Relaxed surfaces of VCu3Te4 (I-4c2)

Miller indices refer to the conventional cell with roughly a = 8.1 Å, c = 12.8 Å. A slab's termination, or an adsorbate's site, needn't be the most stable one. Unless it was free, the lattice is the bulk crystal's, which may come from another functional.

A (001) slab (12 Cu, 16 Te and 4 V atoms), relaxed in r2SCAN:
32
Lattice="8.1013 0 0 0 8.1013 0 0 0 24.1206" pbc="T T F"
Te 7.994 1.966 7.283
Te 3.943 2.084 7.283
Te 4.158 6.017 7.283
Te 0.108 6.135 7.283
V 0 0 8.886
Cu 4.051 0 8.901
Cu 5.96 1.912 8.896
Cu 1.91 2.139 8.896
Cu 0 4.051 8.901
V 4.051 4.051 8.886
Cu 6.192 5.962 8.896
Cu 2.141 6.189 8.896
Te 1.955 0.102 10.509
Te 6.006 3.948 10.509
Te 2.096 4.153 10.509
Te 6.146 7.999 10.509
Te 0.102 1.955 13.611
Te 4.153 2.096 13.611
Te 3.948 6.006 13.611
Te 7.999 6.146 13.611
V 0 0 15.235
Cu 4.051 0 15.22
Cu 2.139 1.91 15.224
Cu 6.189 2.141 15.224
Cu 0 4.051 15.22
V 4.051 4.051 15.235
Cu 1.912 5.96 15.224
Cu 5.962 6.192 15.224
Te 6.135 0.108 16.838
Te 2.084 3.943 16.838
Te 6.017 4.158 16.838
Te 1.966 7.994 16.838
